Relaxed structures from a DFT study of these cases:
- an O vacancy with 2 N in place of 2 O beside it near the interface of amorphous SiO2 on amorphous InGaZnO4 (model 2)
- an O vacancy near the interface of amorphous SiO2 on amorphous InGaZnO4 (model 2)

They can include metastable forms and reference structures, such as a clean host or a free molecule. Learned potentials proposed many of the starting structures, and made any amorphous part.

A periodic cell (Ga20In20N2O147Si35Zn20, charge -2), relaxed in r2SCAN:
244
Lattice="11 0 0 0 11 0 0 0 26.7144" pbc="T T T"
O 6.997 1.454 0.116
In 8.377 5.848 0.11
In 0.012 9.006 0.065
O 3.483 9.038 0.135
Zn 9.01 1.111 0.211
O 7.223 3.978 0.494
Zn 10.672 3.509 0.623
O 6.679 6.993 0.744
O 6.822 9.587 0.943
O 9.763 10.506 0.975
Ga 2.563 10.514 1.108
O 9.718 7.733 1.235
Zn 2.657 7.546 1.256
Zn 6.068 0.375 1.404
O 9.485 2.367 1.744
Zn 2.307 2.543 1.732
O 3.943 6.212 1.682
O 4.245 0.002 1.811
O 1.434 9.164 1.802
O 0.967 4.04 2.022
O 1.615 0.83 2.14
O 9.027 5.296 2.087
In 8.505 9.166 2.262
Zn 10.542 0.712 2.429
Zn 10.675 6.498 2.366
In 7.849 3.405 2.542
In 5.696 6.639 2.6
O 3.583 3.322 2.856
O 1.466 6.807 2.917
O 6.545 1.824 3.151
In 2.826 5.209 3.188
O 7.458 7.591 3.457
Ga 4.514 10.191 3.474
O 8.9 10.786 3.506
O 6.701 5.006 3.643
Ga 1.599 8.553 3.634
O 3.503 8.683 3.687
In 0.032 3.593 3.846
O 6.324 10.14 3.76
Ga 8.456 5.927 3.853
Zn 4.78 2.331 3.961
O 0.113 1.593 4.209
Zn 1.881 0.791 4.261
Ga 7.325 0.614 4.412
O 9.065 4.023 4.381
O 4.412 6.218 4.436
O 10.051 6.682 4.402
O 3.833 0.584 4.478
O 0.887 9.979 4.611
Zn 10.043 0.047 5.128
O 1.562 4.611 5.052
Zn 6.857 8.621 5.115
Ga 5.696 5.091 5.343
O 4.548 3.571 5.524
Ga 3.688 7.663 5.471
O 1.778 7.754 5.541
O 8.588 1.325 5.609
O 4.989 8.976 5.947
O 8.312 9.522 6.039
Ga 2.761 3.549 6.09
In 0.241 6.296 6.105
O 6.632 6.705 6.148
O 6.145 0.972 6.22
O 2.308 1.743 6.22
In 8.951 3.236 6.398
In 4.28 0.06 6.505
O 6.952 4.203 6.496
Ga 1.074 9.448 6.463
O 10.935 10.925 6.917
O 9.473 5.298 7.138
O 3.956 6.625 7.073
Zn 7.82 0.392 7.256
O 10.861 3.014 7.293
O 2.667 9.873 7.267
Ga 0.835 1.462 7.36
Zn 6.101 2.657 7.406
Ga 7.649 5.769 7.41
O 10.868 8.263 7.449
Zn 5.527 7.726 7.489
Ga 9.059 8.819 7.524
O 2.859 4.01 7.856
O 8.014 2.265 8.138
O 1.095 6.042 8.197
Ga 2.996 5.807 8.387
O 8.218 7.42 8.408
Zn 10.895 4.498 8.546
O 4.423 0.652 8.583
O 8.396 10.149 8.699
Zn 3.334 2.407 8.842
O 1.598 1.412 9.03
O 5.429 8.794 8.998
O 5.463 3.063 9.193
O 7.064 5.337 9.207
Ga 0.671 7.751 9.225
In 3.54 9.731 9.167
O 2.581 7.752 9.591
Ga 8.553 2.719 9.831
Ga 8.672 6.184 9.847
Zn 9.898 10.611 9.892
O 4.049 5.591 9.956
O 0.479 9.5 10.018
O 9.944 1.537 10.096
O 9.464 4.405 10.072
Ga 5.657 4.593 10.243
In 7.105 9.007 10.162
O 10.416 6.903 10.324
In 5.242 1.358 10.54
Ga 0.669 2.059 10.456
O 3.531 2.534 10.819
O 1.059 3.872 10.77
Ga 3.548 7.108 11.134
O 3.467 10.612 11.06
O 7.387 2.22 11.188
O 7.92 7.212 11.206
O 6.12 10.585 11.312
O 8.794 9.776 11.399
Zn 10.801 5.118 11.549
Ga 2.771 3.978 11.565
In 1.525 10.115 11.728
O 5.185 7.861 11.762
O 0.854 1.103 11.991
N 5.813 4.681 12.218
O 2.792 5.755 12.236
In 7.749 0.449 12.293
In 9.66 8.041 12.288
O 2.654 8.342 12.405
In 6.581 6.584 12.7
In 4.45 9.652 12.662
O 10.713 6.348 12.982
Zn 6.88 3.347 13.153
O 2.838 3.41 13.343
Zn 1.486 6.983 13.334
O 0.227 9.168 13.322
O 6.042 1.6 13.362
O 9.039 0.484 13.786
In 1.35 1.959 13.769
O 10.641 3.382 13.76
O 2.254 10.764 13.825
O 8.087 7.718 13.85
In 3.896 5.064 13.993
O 5.395 10.321 14.34
O 5.442 6.419 14.531
Si 1.08 9.902 14.519
Si 5.495 0.881 14.714
N 8.056 3.279 14.941
Si 9.645 3.764 14.897
O 2.47 6.452 15.048
O 4.092 1.532 15.223
Si 9.505 10.978 15.204
O 0.129 10.978 15.262
Si 8.234 8.097 15.421
O 1.543 8.829 15.625
O 8.941 9.521 15.62
O 1.652 2.534 15.679
O 6.524 1.215 15.944
Si 5.399 7.315 15.888
O 4.143 8.325 15.856
Si 2.637 7.728 16.04
Si 3.168 2.493 16.114
O 3.945 4.014 16.117
O 6.771 8.098 16.125
Si 7.856 2.093 16.201
O 10.122 4.633 16.168
O 9.131 7.011 16.214
O 9.124 1.082 16.31
O 5.111 6.242 17.067
Si 9.473 5.77 17.162
Si 4.604 4.766 17.433
O 2.459 7.486 17.631
O 3.149 2.049 17.662
O 7.971 2.649 17.735
O 8.152 5.243 17.936
O 5.844 3.922 17.96
O 10.534 6.218 18.285
O 0.738 0.827 18.4
Si 7.368 3.929 18.476
O 3.551 4.846 18.637
Si 2.011 1.819 18.771
Si 2.577 7.918 19.181
O 1.376 3.214 19.292
O 9.876 9.799 19.273
O 2.988 9.463 19.418
Si 10.859 0.089 19.559
Si 10.879 6.583 19.826
O 2.902 1.098 19.925
O 1.161 7.552 19.859
O 3.674 7.055 19.986
O 7.407 3.86 20.095
Si 3.803 5.458 20.124
O 9.923 1.174 20.341
O 9.723 7.475 20.541
Si 2.573 10.622 20.485
O 0.148 5.174 20.597
Si 9.309 9.038 20.641
O 0.974 10.541 20.612
Si 1.281 4.009 20.7
O 5.281 5.225 20.662
O 2.684 4.755 21.05
O 7.715 9.095 20.981
Si 6.509 4.433 21.334
Si 9.384 0.647 21.789
O 1.021 2.868 21.81
O 9.839 10.047 21.848
O 7.761 0.583 21.875
O 3.226 10.493 21.925
O 5.861 3.235 22.202
O 7.342 5.451 22.243
Si 7.249 10.056 22.239
O 5.664 9.878 22.337
O 10.014 1.585 22.933
Si 4.396 10.613 23.013
Si 0.456 2.29 23.203
O 4.874 1.109 23.363
O 9.624 5.057 23.404
O 8.726 7.451 23.355
Si 8.236 5.905 23.522
Si 5.311 2.64 23.589
O 7.881 9.813 23.715
O 1.361 1.219 24.022
O 3.955 3.372 24.149
O 0.455 3.513 24.232
O 0.956 6.021 24.273
O 3.833 9.913 24.338
Si 8.853 8.694 24.397
Si 10.771 4.934 24.515
O 6.477 2.835 24.705
O 3.252 7.347 24.793
O 10.322 9.123 24.825
O 7.542 5.663 24.926
Si 2.083 6.38 25.384
Si 3.992 8.684 25.374
O 5.587 8.431 25.459
Si 1.205 1.264 25.66
Si 3.47 3.516 25.693
O 8.129 8.256 25.799
O 2.773 4.959 25.885
O 10.214 4.936 26.052
O 10.779 1.827 26.176
O 2.379 2.367 26.216
Si 6.386 2.905 26.337
O 1.548 10.808 26.253
O 4.775 3.164 26.618
O 1.322 7.146 26.579
Si 6.719 8.367 26.588

A periodic cell (Ga20In20N2O147Si35Zn20), relaxed in r2SCAN:
244
Lattice="11 0 0 0 11 0 0 0 26.7144" pbc="T T T"
In 8.407 5.775 0.083
In 0.003 9.018 0.063
Zn 9.033 1.151 0.238
O 7.002 1.445 0.184
O 3.541 9.03 0.166
Zn 10.741 3.505 0.614
O 7.244 3.955 0.563
O 6.697 6.89 0.732
O 6.83 9.477 0.894
Zn 5.918 0.159 1.007
O 9.758 10.536 0.985
Ga 2.552 10.503 1.106
Zn 2.672 7.553 1.257
O 9.74 7.805 1.297
Zn 2.359 2.53 1.737
O 3.962 6.219 1.697
O 4.237 0.035 1.788
O 9.552 2.408 1.789
O 1.444 9.164 1.815
O 1.031 4.06 2.016
O 9.086 5.324 2.088
O 1.633 0.829 2.158
In 8.504 9.228 2.267
Zn 10.575 0.717 2.437
Zn 10.709 6.551 2.353
In 7.904 3.431 2.591
In 5.722 6.649 2.588
O 1.489 6.822 2.934
O 3.52 3.304 2.995
In 2.827 5.227 3.183
O 6.606 1.993 3.349
O 7.47 7.632 3.434
Ga 4.563 10.233 3.452
O 8.933 10.832 3.522
O 6.753 5.065 3.637
Ga 1.629 8.574 3.637
O 3.536 8.725 3.693
O 6.367 10.183 3.735
In 0.051 3.595 3.786
Ga 8.499 5.985 3.826
Zn 4.825 2.368 4.011
O 0.152 1.624 4.231
Zn 1.919 0.823 4.26
Ga 7.363 0.665 4.424
O 9.145 4.08 4.402
O 4.422 6.232 4.436
O 10.069 6.746 4.419
O 3.869 0.601 4.476
O 0.916 10.002 4.609
Zn 10.072 0.096 5.136
O 1.536 4.638 5.056
Zn 6.882 8.676 5.085
Ga 5.736 5.135 5.314
Ga 3.705 7.688 5.466
O 1.79 7.757 5.537
O 8.636 1.379 5.637
O 4.588 3.615 5.601
O 5.021 8.995 5.935
O 8.327 9.578 6.023
Ga 2.766 3.596 6.079
In 0.238 6.316 6.121
O 6.643 6.767 6.097
O 6.178 0.961 6.199
O 2.33 1.792 6.195
In 9.029 3.289 6.427
O 7.036 4.261 6.405
Ga 1.083 9.479 6.446
In 4.318 0.036 6.479
O 10.973 10.973 6.915
O 9.53 5.358 7.104
O 3.967 6.674 7.086
Zn 6.107 2.709 7.204
O 2.694 9.853 7.23
Zn 7.864 0.453 7.263
Ga 0.871 1.512 7.347
Ga 7.741 5.858 7.285
O 10.889 3.065 7.401
O 10.87 8.319 7.419
Zn 5.564 7.757 7.474
Ga 9.069 8.874 7.504
O 2.78 4.085 7.839
O 7.998 2.319 8.118
O 1.061 6.116 8.188
Ga 2.94 5.886 8.366
O 8.218 7.48 8.365
O 4.415 0.59 8.533
O 8.409 10.188 8.698
Zn 0.104 4.455 8.795
Zn 3.318 2.524 8.873
O 1.677 1.426 8.999
O 5.38 3.06 8.963
O 7.101 5.395 9.01
O 5.425 8.793 9.004
In 3.505 9.707 9.144
Ga 0.635 7.805 9.213
O 2.567 7.751 9.604
Ga 8.59 2.721 9.796
Ga 5.675 4.657 9.84
Ga 8.704 6.181 9.813
O 3.985 5.57 9.919
O 0.576 9.586 9.95
Zn 9.931 10.612 9.885
O 9.964 1.536 10.074
O 9.371 4.416 10.147
In 7.137 8.979 10.123
In 5.268 1.244 10.343
O 10.319 7.075 10.265
Ga 0.705 2.1 10.388
O 0.992 3.907 10.58
O 3.66 2.531 10.854
O 3.496 10.627 11.027
O 7.358 2.069 11.084
Ga 3.501 7.14 11.171
O 7.816 7.151 11.153
O 6.16 10.556 11.291
O 8.835 9.739 11.376
Ga 3.642 4.175 11.653
O 5.166 7.848 11.735
In 1.54 10.156 11.723
N 5.652 4.663 11.778
O 0.875 1.14 11.911
Zn 10.925 4.767 11.912
O 2.858 5.792 12.322
In 9.586 7.939 12.263
In 7.786 0.365 12.367
O 2.683 8.426 12.4
Zn 6.371 3.146 12.529
In 6.44 6.457 12.631
In 4.521 9.669 12.608
O 10.759 6.337 12.91
O 3.194 3.438 13.339
Zn 1.396 7.208 13.304
O 0.264 9.096 13.29
O 6.233 1.593 13.463
In 1.63 2.038 13.57
O 10.847 3.439 13.683
O 8.077 7.267 13.795
O 2.091 10.899 13.834
O 8.363 10.601 14.099
O 5.324 10.36 14.315
In 3.395 5.169 14.381
O 5.241 6.263 14.456
Si 0.939 9.992 14.518
Si 5.555 0.88 14.783
Si 10.129 3.42 15.124
O 2.144 6.616 15.143
O 4.116 1.547 15.179
O 10.79 10.911 15.157
Si 8.225 7.589 15.39
Si 9.262 10.377 15.386
N 8.829 2.545 15.452
O 1.715 2.646 15.526
O 4.096 8.273 15.75
O 9.296 8.761 15.654
O 1.552 9.068 15.685
Si 5.326 7.228 15.792
O 6.729 7.978 15.909
O 6.49 1.198 16.051
Si 3.184 2.458 16.112
Si 2.551 7.891 16.093
O 3.962 3.975 16.211
O 10.57 4.572 16.182
O 8.692 6.316 16.254
Si 8.012 1.558 16.533
O 8.739 0.11 16.713
O 5.041 6.224 17.03
Si 9.652 5.45 17.218
Si 4.813 4.692 17.455
O 3.059 1.906 17.601
O 6.215 3.988 17.694
O 2.444 7.622 17.664
O 7.899 2.095 18.075
O 8.734 4.576 18.202
O 10.567 6.353 18.202
O 0.685 0.799 18.422
Si 7.53 3.572 18.563
O 3.878 4.607 18.746
Si 1.975 1.768 18.777
Si 2.594 7.916 19.244
O 1.391 3.199 19.251
O 9.866 9.761 19.318
Si 10.831 0.054 19.599
O 3.045 9.431 19.565
Si 10.879 6.591 19.786
O 2.885 1.085 19.929
O 3.708 6.962 19.891
O 1.183 7.529 19.913
O 7.243 3.668 20.145
Si 3.869 5.392 20.171
O 9.909 1.137 20.399
O 0.123 5.146 20.503
O 9.716 7.44 20.54
O 0.97 10.527 20.64
Si 2.568 10.63 20.553
Si 1.261 3.996 20.66
Si 9.296 8.998 20.675
O 5.279 5.261 20.885
O 2.659 4.744 21.014
O 7.702 9.061 21.02
Si 6.491 4.349 21.405
O 0.998 2.868 21.792
Si 9.392 0.602 21.85
O 9.833 9.996 21.897
O 7.771 0.546 21.97
O 3.197 10.594 22.01
O 7.441 5.326 22.236
O 5.836 3.171 22.29
Si 7.232 10.018 22.274
O 5.639 9.889 22.352
O 10.049 1.544 22.981
Si 4.391 10.611 23.071
Si 0.488 2.27 23.2
O 9.691 4.983 23.406
O 8.785 7.371 23.353
O 4.89 1.067 23.541
Si 8.299 5.821 23.511
Si 5.307 2.61 23.683
O 7.837 9.705 23.755
O 1.399 1.203 24.036
O 3.954 3.362 24.227
O 0.534 3.479 24.257
O 0.987 6.002 24.299
Si 8.871 8.619 24.386
O 3.832 9.854 24.369
Si 10.827 4.891 24.521
O 6.474 2.838 24.794
O 10.316 9.111 24.834
O 7.589 5.572 24.911
O 3.271 7.291 24.854
Si 2.083 6.353 25.434
O 5.608 8.351 25.447
Si 4.015 8.633 25.394
Si 1.216 1.248 25.663
Si 3.467 3.504 25.76
O 8.176 8.118 25.797
O 2.746 4.931 25.978
O 10.26 4.91 26.061
O 10.797 1.82 26.198
O 2.393 2.33 26.278
O 1.539 10.784 26.264
Si 6.378 2.904 26.412
O 1.315 7.144 26.614
Si 6.753 8.24 26.55
O 4.767 3.157 26.711

A periodic cell (Ga20In20N2O147Si35Zn20, charge +1, net moment 1 μB), relaxed in r2SCAN:
244
Lattice="11 0 0 0 11 0 0 0 26.7144" pbc="T T T"
O 4.758 3.173 0.012
In 8.399 5.771 0.065
In 0 9.031 0.056
Zn 9.03 1.167 0.239
O 6.998 1.452 0.198
O 3.548 9.04 0.174
Zn 10.749 3.515 0.603
O 7.245 3.955 0.559
O 6.699 6.884 0.732
Zn 5.898 0.139 0.95
O 6.823 9.469 0.891
O 9.753 10.551 0.985
Ga 2.551 10.512 1.103
Zn 2.673 7.564 1.252
O 9.747 7.825 1.305
Zn 2.367 2.542 1.724
O 3.96 6.228 1.698
O 4.235 0.059 1.78
O 9.573 2.425 1.809
O 1.447 9.176 1.818
O 1.042 4.084 2.006
O 9.091 5.339 2.085
O 1.632 0.841 2.163
Zn 10.724 6.556 2.323
In 8.505 9.241 2.257
Zn 10.584 0.723 2.433
In 7.914 3.45 2.583
In 5.726 6.657 2.58
O 3.485 3.298 3.04
O 1.486 6.833 2.957
In 2.829 5.239 3.177
O 6.625 2.026 3.377
O 7.469 7.648 3.437
Ga 4.573 10.257 3.437
O 8.953 10.834 3.528
O 6.767 5.08 3.639
Ga 1.633 8.595 3.632
O 3.543 8.75 3.696
O 6.376 10.198 3.731
In 0.06 3.599 3.761
Ga 8.507 6.008 3.814
Zn 4.838 2.387 4.007
Zn 1.938 0.842 4.242
O 0.177 1.643 4.262
Ga 7.385 0.669 4.401
O 9.168 4.098 4.407
O 4.438 6.246 4.43
O 10.062 6.773 4.433
O 3.877 0.618 4.474
O 0.924 10.02 4.616
Zn 10.102 0.107 5.137
O 1.541 4.65 5.076
Zn 6.889 8.689 5.077
Ga 5.757 5.155 5.312
Ga 3.724 7.711 5.445
O 1.806 7.783 5.544
O 8.643 1.363 5.637
O 4.617 3.634 5.614
O 5.038 9.013 5.936
O 8.322 9.578 6.043
Ga 2.791 3.621 6.085
In 0.272 6.335 6.079
O 6.658 6.76 6.127
O 6.186 0.959 6.214
O 2.38 1.81 6.243
In 9.04 3.268 6.393
O 7.073 4.264 6.4
Ga 1.096 9.492 6.447
In 4.319 0.053 6.473
O 10.996 10.987 6.936
O 3.979 6.707 7.067
Zn 6.13 2.712 7.162
O 9.566 5.349 7.154
O 2.7 9.879 7.243
Zn 7.871 0.434 7.252
Ga 7.748 5.833 7.315
Ga 0.906 1.517 7.36
O 10.884 3.042 7.412
O 10.878 8.323 7.42
Zn 5.575 7.785 7.47
Ga 9.071 8.853 7.505
O 2.824 4.109 7.854
O 8.034 2.316 8.121
O 1.078 6.117 8.189
Ga 2.969 5.919 8.347
O 8.205 7.464 8.372
O 4.405 0.612 8.545
Zn 10.937 4.561 8.619
O 8.426 10.18 8.704
Zn 3.379 2.519 8.833
O 5.433 3.052 8.929
O 1.697 1.491 9.036
O 5.432 8.81 9.014
O 7.182 5.299 9.063
In 3.51 9.717 9.149
Ga 0.652 7.819 9.198
O 2.577 7.754 9.591
Ga 8.588 2.741 9.796
Ga 5.634 4.638 9.835
Ga 8.714 6.207 9.831
O 4.067 5.651 9.881
O 0.59 9.601 9.947
Zn 9.94 10.618 9.883
O 9.953 1.552 10.122
In 7.15 9.015 10.123
O 9.49 4.413 10.194
O 10.328 7.101 10.247
In 5.308 1.255 10.321
Ga 0.687 2.063 10.424
O 3.841 2.698 10.84
O 1.112 3.844 10.847
O 3.489 10.651 11.035
O 7.357 2.114 11.108
Ga 3.563 7.118 11.136
O 7.853 7.208 11.159
O 6.167 10.583 11.296
O 8.849 9.783 11.391
Ga 2.838 3.999 11.585
N 6.086 4.753 11.741
O 5.194 7.876 11.746
In 1.545 10.123 11.735
O 0.872 1.103 11.947
Zn 10.72 4.686 11.969
In 9.628 7.968 12.249
O 2.954 5.744 12.287
In 7.786 0.391 12.38
O 2.689 8.377 12.367
Zn 6.292 3.129 12.554
In 4.498 9.683 12.61
In 6.52 6.605 12.701
O 10.762 6.321 12.877
O 2.898 3.393 13.343
Zn 1.417 7.148 13.272
O 0.259 9.054 13.284
O 6.141 1.589 13.463
In 1.431 1.914 13.733
O 10.706 3.4 13.697
O 8.151 7.328 13.822
O 2.083 10.822 13.863
O 8.338 10.63 14.117
In 3.415 5.101 14.341
O 5.278 10.35 14.328
O 5.25 6.233 14.424
Si 0.916 9.924 14.533
Si 5.479 0.871 14.796
Si 9.973 3.451 15.133
O 2.15 6.553 15.103
O 10.788 10.914 15.122
O 4.043 1.556 15.169
N 8.665 2.589 15.439
Si 8.219 7.64 15.427
Si 9.246 10.419 15.4
O 1.632 2.588 15.638
O 4.055 8.241 15.696
O 9.277 8.815 15.709
O 1.482 8.98 15.699
Si 5.301 7.218 15.761
O 6.688 8.003 15.854
O 6.412 1.162 16.069
Si 2.526 7.824 16.077
Si 3.134 2.444 16.153
O 3.917 3.968 16.197
O 10.472 4.587 16.167
O 8.643 6.366 16.299
Si 7.922 1.573 16.548
O 8.738 0.174 16.712
O 5.032 6.213 16.992
Si 9.594 5.468 17.244
Si 4.765 4.696 17.452
O 3.087 1.911 17.65
O 2.455 7.562 17.649
O 6.153 3.976 17.714
O 7.832 2.096 18.088
O 8.672 4.58 18.203
O 10.538 6.343 18.213
O 0.689 0.8 18.434
Si 7.475 3.574 18.582
O 3.816 4.652 18.729
Si 1.975 1.767 18.81
Si 2.581 7.914 19.226
O 1.388 3.202 19.265
O 9.847 9.77 19.318
O 3.015 9.441 19.512
Si 10.823 0.054 19.606
Si 10.863 6.593 19.796
O 3.696 6.987 19.907
O 1.168 7.532 19.889
O 2.872 1.08 19.968
O 7.221 3.66 20.163
Si 3.847 5.412 20.171
O 9.908 1.143 20.406
O 0.111 5.151 20.511
O 9.706 7.448 20.546
O 0.955 10.507 20.642
Si 2.553 10.607 20.55
Si 1.254 4.004 20.671
Si 9.283 9.006 20.68
O 5.27 5.266 20.854
O 2.648 4.759 21.024
O 7.691 9.068 21.026
Si 6.471 4.364 21.411
O 0.993 2.878 21.803
Si 9.385 0.61 21.857
O 9.822 10.001 21.901
O 7.765 0.554 21.979
O 3.183 10.521 22.004
O 7.427 5.347 22.227
O 5.81 3.199 22.303
Si 7.227 10.025 22.282
O 5.636 9.893 22.365
O 10.045 1.548 22.99
Si 4.375 10.606 23.065
Si 0.482 2.277 23.207
O 9.679 4.983 23.404
O 8.785 7.374 23.355
O 4.84 1.083 23.504
Si 8.288 5.827 23.503
Si 5.278 2.614 23.682
O 7.831 9.709 23.764
O 1.398 1.213 24.043
O 3.935 3.374 24.239
O 0.526 3.486 24.267
O 0.974 6.013 24.304
Si 8.87 8.623 24.385
O 3.835 9.872 24.387
Si 10.817 4.899 24.517
O 6.446 2.816 24.798
O 10.313 9.121 24.834
O 7.572 5.57 24.9
O 3.256 7.304 24.863
Si 2.069 6.362 25.44
O 5.602 8.342 25.447
Si 4.011 8.64 25.397
Si 1.212 1.256 25.667
Si 3.458 3.519 25.771
O 8.179 8.111 25.799
O 2.732 4.942 25.992
O 10.252 4.919 26.06
O 10.794 1.828 26.207
O 2.387 2.339 26.293
O 1.532 10.792 26.27
Si 6.366 2.905 26.414
Si 6.752 8.232 26.543
O 1.304 7.151 26.627

A periodic cell (Ga20In20N2O147Si35Zn20, charge +1, net moment 1 μB), relaxed in r2SCAN:
244
Lattice="11 0 0 0 11 0 0 0 26.7144" pbc="T T T"
O 7.006 1.445 0.149
In 8.388 5.778 0.062
In 0.012 9.031 0.067
Zn 9.044 1.165 0.235
O 3.545 9.037 0.177
O 7.272 3.942 0.523
Zn 10.741 3.531 0.611
O 6.696 6.89 0.74
O 6.815 9.476 0.899
Zn 5.909 0.164 0.963
O 9.761 10.549 0.982
Ga 2.566 10.512 1.114
Zn 2.675 7.549 1.247
O 9.757 7.818 1.307
Zn 2.382 2.551 1.706
O 3.963 6.221 1.703
O 4.251 0.049 1.797
O 9.57 2.418 1.804
O 1.457 9.173 1.822
O 1.042 4.077 2.013
O 9.082 5.335 2.084
O 1.646 0.851 2.159
Zn 10.722 6.551 2.344
In 8.507 9.23 2.254
Zn 10.591 0.721 2.432
In 7.909 3.445 2.571
In 5.726 6.653 2.594
O 3.523 3.302 3.002
O 1.494 6.826 2.96
In 2.84 5.229 3.19
O 6.623 2.006 3.354
O 7.475 7.638 3.445
Ga 4.582 10.251 3.46
O 8.963 10.821 3.52
O 6.766 5.065 3.646
Ga 1.649 8.586 3.637
O 3.557 8.739 3.705
In 0.068 3.584 3.775
Ga 8.505 5.993 3.823
O 6.384 10.188 3.755
Zn 4.839 2.377 4.019
Zn 1.945 0.827 4.244
O 0.183 1.624 4.264
Ga 7.397 0.664 4.385
O 9.165 4.076 4.401
O 4.446 6.24 4.437
O 10.073 6.742 4.437
O 3.881 0.61 4.493
O 0.943 10.006 4.628
Zn 10.104 0.076 5.141
O 1.552 4.63 5.086
Zn 6.891 8.677 5.095
Ga 5.752 5.133 5.325
Ga 3.732 7.698 5.461
O 8.64 1.336 5.632
O 4.602 3.625 5.609
O 1.818 7.772 5.558
O 5.036 9.005 5.961
O 8.346 9.554 6.04
Ga 2.792 3.603 6.117
In 0.284 6.316 6.092
O 6.67 6.741 6.131
O 6.173 0.975 6.246
O 2.393 1.784 6.275
In 9.036 3.245 6.387
O 7.06 4.24 6.42
In 4.312 0.075 6.517
Ga 1.118 9.47 6.465
O 10.994 10.95 6.94
O 3.983 6.659 7.07
Zn 7.852 0.411 7.249
O 9.566 5.323 7.151
Zn 6.145 2.703 7.26
Ga 7.744 5.805 7.327
O 2.708 9.881 7.287
Ga 0.902 1.479 7.375
O 10.901 3.017 7.371
O 10.895 8.293 7.441
Zn 5.571 7.742 7.47
Ga 9.09 8.839 7.509
O 2.847 4.073 7.891
O 8.049 2.296 8.112
O 1.106 6.077 8.193
Ga 3.014 5.879 8.391
O 8.239 7.441 8.38
O 4.453 0.622 8.622
Zn 10.961 4.516 8.593
O 8.406 10.156 8.701
Zn 3.381 2.457 8.845
O 5.46 3.062 9.032
O 5.421 8.729 9.031
O 1.682 1.428 9.05
O 7.166 5.299 9.085
Ga 0.665 7.763 9.211
In 3.562 9.723 9.183
O 2.583 7.727 9.602
Ga 8.595 2.697 9.797
Ga 8.712 6.174 9.817
O 4.129 5.642 9.942
Zn 9.902 10.602 9.89
Ga 5.699 4.607 9.995
O 0.497 9.516 10.008
O 9.981 1.521 10.077
O 9.49 4.384 10.146
In 7.128 8.981 10.113
O 10.375 6.978 10.288
Ga 0.698 2.031 10.444
In 5.327 1.375 10.469
O 3.709 2.644 10.833
O 1.088 3.834 10.808
O 7.395 2.122 11.109
O 3.429 10.59 11.072
Ga 3.545 7.091 11.16
O 7.854 7.165 11.152
O 6.091 10.55 11.264
O 8.785 9.727 11.391
Ga 2.784 3.947 11.624
In 1.5 10.091 11.735
Zn 10.711 4.812 11.783
O 5.151 7.874 11.813
N 6.283 4.634 11.897
O 0.85 1.086 11.991
In 9.625 7.959 12.213
In 7.684 0.361 12.276
O 2.906 5.705 12.298
O 2.617 8.308 12.388
In 6.511 6.597 12.697
In 4.4 9.667 12.68
O 10.672 6.292 12.946
Zn 6.997 3.254 13.102
O 5.92 1.677 13.286
Zn 1.361 7.098 13.308
O 2.763 3.369 13.386
O 0.217 9.049 13.354
O 10.626 3.519 13.645
O 9.007 0.624 13.694
In 1.282 1.891 13.795
O 8.074 7.576 13.791
O 2.205 10.712 13.815
In 3.397 5.079 14.317
O 5.402 10.39 14.29
O 5.246 6.21 14.432
Si 1.015 9.886 14.533
Si 5.418 0.959 14.666
N 8.076 3.317 14.846
Si 9.637 3.88 14.821
O 0.028 0.01 15.145
Si 9.399 0.011 15.104
O 2.135 6.518 15.146
O 3.984 1.514 15.204
Si 8.163 8.068 15.342
O 8.774 9.551 15.397
O 1.556 2.531 15.68
O 4.04 8.234 15.658
O 1.473 8.944 15.746
Si 5.279 7.197 15.755
O 6.444 1.364 15.866
O 6.654 7.985 15.926
Si 7.824 2.156 16.144
O 10.084 4.744 16.091
Si 2.53 7.793 16.103
O 9.017 1.063 16.245
Si 3.063 2.421 16.16
O 3.799 3.972 16.19
O 9.108 7.125 16.238
O 4.974 6.205 16.986
Si 9.44 5.844 17.154
Si 4.536 4.74 17.476
O 7.987 2.737 17.649
O 3.063 1.944 17.68
O 2.514 7.562 17.683
O 5.821 3.927 17.913
O 8.096 5.308 17.876
O 10.51 6.228 18.28
Si 7.348 3.977 18.439
O 0.679 0.796 18.461
O 3.52 4.834 18.693
Si 1.951 1.779 18.837
O 1.353 3.204 19.305
Si 2.57 7.932 19.263
O 9.835 9.773 19.327
O 2.985 9.467 19.524
Si 10.813 0.058 19.633
Si 10.849 6.575 19.837
O 1.131 7.546 19.865
O 2.855 1.096 19.996
O 7.391 3.881 20.048
O 3.648 7.036 20.049
Si 3.772 5.441 20.191
O 9.878 1.142 20.417
O 0.119 5.16 20.59
O 9.686 7.445 20.558
Si 2.536 10.624 20.578
Si 1.244 3.993 20.719
O 5.258 5.194 20.691
Si 9.269 9.005 20.69
O 0.938 10.521 20.68
O 7.676 9.063 21.028
O 2.646 4.731 21.097
Si 6.52 4.426 21.325
O 0.968 2.846 21.818
Si 9.36 0.608 21.87
O 9.803 10.001 21.91
O 7.739 0.548 21.975
O 3.172 10.517 22.027
O 5.916 3.224 22.22
O 7.376 5.452 22.201
Si 7.212 10.017 22.289
O 5.622 9.869 22.366
O 10.014 1.539 23.01
Si 4.386 10.63 23.063
Si 0.451 2.267 23.227
O 4.883 1.121 23.401
O 9.635 4.992 23.399
O 8.796 7.4 23.365
Si 8.26 5.865 23.497
Si 5.341 2.646 23.602
O 7.821 9.72 23.771
O 1.385 1.214 24.048
O 3.994 3.398 24.17
O 0.491 3.495 24.259
O 0.948 6.024 24.286
Si 8.867 8.644 24.402
O 3.879 9.948 24.426
Si 10.786 4.912 24.506
O 6.495 2.823 24.739
O 3.221 7.368 24.811
O 10.308 9.147 24.849
O 7.541 5.605 24.891
Si 2.068 6.384 25.398
O 5.592 8.332 25.45
Si 4.008 8.669 25.393
Si 1.233 1.269 25.675
Si 3.493 3.537 25.703
O 8.171 8.127 25.809
O 2.772 4.968 25.91
O 10.234 4.929 26.053
O 10.819 1.841 26.221
O 2.418 2.367 26.249
O 1.557 10.806 26.276
Si 6.395 2.906 26.359
O 1.315 7.147 26.61
Si 6.74 8.239 26.551
O 4.791 3.188 26.657
